Relaxed structures: P-3m1 ZrSe2(0001) on R-3m RbLaO2(0001)

2 cells of ZrSe2(0001) on 2 of RbLaO2(0001), with [11-20] along [11-20]; the film is strained by −1.9% and −1.9% in the plane and +2.7% along its normal. The learned potential PET-MAD placed the film on the substrate, for up to three pairs of terminations. DFT then relaxed up to 6 Å on each side of the interface, with the rest of the substrate held and the rest of the film rigid, and the same atoms of each slab alone.

The interface (6 La, 12 O, 6 Rb, 16 Se and 8 Zr atoms), relaxed in r2SCAN+rVV10:
48
Lattice="-1.8612 3.2237 0 -5.5835 -3.2237 0 0 0 57.6" pbc="T T F"
Rb -3.918 -0.114 6.91
O -1.978 -1.141 8.679
O -5.531 -1.044 8.87
La -1.863 1.077 9.804
La -3.742 -2.157 10.037
O -1.928 3.184 11.097
O -3.683 0.024 11.179
Rb -5.583 -1.075 13.15
Rb -1.861 -1.075 13.15
O -3.722 -2.149 15.204
O -1.861 1.075 15.204
La -3.722 0 16.395
La 0 0 16.395
O -5.583 -1.075 17.587
O -1.861 -1.075 17.587
Rb -3.722 -2.149 19.64
Rb -1.861 1.075 19.64
O -3.767 -0.022 21.602
O -5.519 -3.183 21.698
La -1.851 -1.064 22.753
La -5.587 -1.072 23.004
O -1.929 1.04 23.889
O -3.605 -2.077 24.06
Rb -3.539 0.115 25.928
Se -5.418 -0.955 28.748
Se -1.672 -0.942 28.755
Zr -3.553 -2.027 30.365
Zr -1.685 1.201 30.387
Se -5.415 -3.102 31.967
Se -3.559 0.119 31.957
Se -5.421 -0.954 34.995
Se -1.698 -0.954 34.995
Zr -3.559 -2.025 36.599
Zr -1.698 1.199 36.599
Se -5.421 -3.1 38.201
Se -3.56 0.124 38.201
Se -5.421 -0.954 41.356
Se -1.698 -0.954 41.356
Zr -3.559 -2.025 42.96
Zr -1.698 1.199 42.96
Se -5.421 -3.1 44.563
Se -3.56 0.124 44.563
Se -5.427 -0.942 47.573
Se -1.704 -0.942 47.573
Zr -3.568 -2.021 49.164
Zr -1.707 1.203 49.164
Se -5.427 -3.091 50.761
Se -3.566 0.133 50.761

The strained slab of P-3m1 ZrSe2(0001) alone (16 Se and 8 Zr atoms), relaxed in r2SCAN+rVV10:
24
Lattice="-1.8612 3.2237 0 -5.5835 -3.2237 0 0 0 35.84" pbc="T T F"
Se -5.419 -0.947 6.939
Se -1.696 -0.947 6.939
Zr -3.561 -2.03 8.537
Zr -1.7 1.194 8.539
Se -5.418 -3.093 10.131
Se -3.558 0.131 10.132
Se -5.415 -0.944 13.136
Se -1.693 -0.944 13.136
Zr -3.553 -2.015 14.74
Zr -1.692 1.209 14.74
Se -5.416 -3.09 16.343
Se -3.555 0.134 16.343
Se -5.415 -0.944 19.497
Se -1.693 -0.944 19.497
Zr -3.553 -2.015 21.101
Zr -1.692 1.209 21.101
Se -5.416 -3.09 22.704
Se -3.555 0.134 22.704
Se -5.421 -0.932 25.714
Se -1.699 -0.932 25.714
Zr -3.563 -2.011 27.305
Zr -1.702 1.213 27.305
Se -5.422 -3.081 28.901
Se -3.561 0.143 28.901
